Relaxed structures from a DFT study of cleavage through a sheet of interstitial H in the (0001) plane of Ru (P63/mmc); 3.95 H per nm² or 1 per 4 primitive cells of the plane, neutral cell, cut between atomic planes 2.13 Å apart

They can include metastable forms, forms that only their symmetry keeps from distorting, and reference structures, such as a clean host or a free molecule. Many lattices were held, and may come from another functional. Learned potentials proposed many of the starting structures, and made any amorphous part.

A slab (1 H and 32 Ru atoms), relaxed in r2SCAN with the first 8 atoms held:
33
Lattice="5.4084 0 0 2.7042 4.6838 0 0 0 27.4" pbc="T T F"
Ru 1.353 0.78 12.641
Ru 4.057 0.78 12.641
Ru 2.705 3.122 12.641
Ru 5.409 3.122 12.641
Ru 2.705 1.561 14.771
Ru 5.409 1.561 14.771
Ru 4.057 3.903 14.771
Ru 6.762 3.903 14.771
Ru 2.705 1.561 6.34
Ru 5.409 1.56 6.34
Ru 4.056 3.903 6.34
Ru 6.763 3.903 6.34
Ru 1.353 0.781 8.385
Ru 4.057 0.781 8.385
Ru 2.705 3.122 8.385
Ru 5.409 3.122 8.382
Ru 2.705 1.561 10.519
Ru 5.409 1.562 10.52
Ru 4.058 3.903 10.52
Ru 6.761 3.903 10.52
Ru 1.351 0.779 16.895
Ru 4.059 0.779 16.895
Ru 2.705 3.124 16.895
Ru 5.409 3.122 16.885
Ru 2.705 1.561 19.019
Ru 5.409 1.566 19.024
Ru 4.062 3.9 19.024
Ru 6.757 3.9 19.024
Ru 1.32 0.761 21.09
Ru 4.091 0.761 21.09
Ru 5.409 3.122 21.064
Ru 2.705 3.161 21.09
H 2.705 1.561 22.089

A slab (1 H and 32 Ru atoms), relaxed in r2SCAN with the first 8 atoms held:
33
Lattice="5.4084 0 0 2.7042 4.6838 0 0 0 27.4" pbc="T T F"
Ru 1.353 0.78 12.641
Ru 4.057 0.78 12.641
Ru 2.705 3.122 12.641
Ru 5.409 3.122 12.641
Ru 2.705 1.561 14.771
Ru 5.409 1.561 14.771
Ru 4.057 3.903 14.771
Ru 6.761 3.903 14.771
Ru 2.708 1.561 6.338
Ru 5.413 1.559 6.337
Ru 4.059 3.901 6.338
Ru 6.766 3.9 6.338
Ru 1.356 0.779 8.38
Ru 4.06 0.778 8.38
Ru 2.708 3.121 8.384
Ru 5.412 3.121 8.38
Ru 2.706 1.56 10.518
Ru 5.41 1.561 10.519
Ru 4.059 3.902 10.518
Ru 6.764 3.902 10.518
Ru 1.353 0.78 16.889
Ru 4.054 0.78 16.889
Ru 2.704 3.123 16.903
Ru 5.408 3.125 16.889
Ru 2.702 1.558 19.037
Ru 5.407 1.563 19.002
Ru 4.059 3.907 19.037
Ru 6.754 3.907 19.037
Ru 1.346 0.784 21.089
Ru 4.057 0.785 21.089
Ru 2.702 3.124 21.064
Ru 5.406 3.12 21.089
H 2.702 0.002 22.157

A periodic cell of the crystal with a sheet of the guest (Ru32H), relaxed in r2SCAN:
{"group": "P3m1", "cell": {"a": 5.408, "c": 17.06}, "sites": [["H", "1b", "1/3", "2/3", 0.9679], ["Ru", "1a", 0, 0, 0.188], ["Ru", "1a", 0, 0, 0.4376], ["Ru", "1a", 0, 0, 0.6861], ["Ru", "1a", 0, 0, 0.937], ["Ru", "1b", "1/3", "2/3", 0.0692], ["Ru", "1b", "1/3", "2/3", 0.3131], ["Ru", "1b", "1/3", "2/3", 0.5622], ["Ru", "1b", "1/3", "2/3", 0.8116], ["Ru", "3d", 0.0001, 0.5, 0.6862], ["Ru", "3d", 0.3317, 0.1658, 0.8098], ["Ru", "3d", 0.3326, 0.1663, 0.3128], ["Ru", "3d", 0.3334, 0.1667, 0.5615], ["Ru", "3d", 0.3341, 0.167, 0.0632], ["Ru", "3d", 0.5001, 0.0001, 0.4372], ["Ru", "3d", 0.5017, 0.0033, 0.1886], ["Ru", "3d", 0.5085, 0.017, 0.9345]]}

A periodic cell of the crystal with a sheet of the guest (Ru32H), relaxed in r2SCAN:
{"group": "P-3m1", "cell": {"a": 5.408, "c": 17.022}, "sites": [["H", "1a", 0, 0, 0], ["Ru", "2d", "1/3", "2/3", 0.1889], ["Ru", "2d", "1/3", "2/3", 0.4378], ["Ru", "2d", "1/3", "2/3", 0.6871], ["Ru", "2d", "1/3", "2/3", 0.9367], ["Ru", "6i", 0.1666, 0.3333, 0.5623], ["Ru", "6i", 0.1667, 0.3334, 0.313], ["Ru", "6i", 0.1672, 0.3344, 0.8117], ["Ru", "6i", 0.1707, 0.3414, 0.064]]}
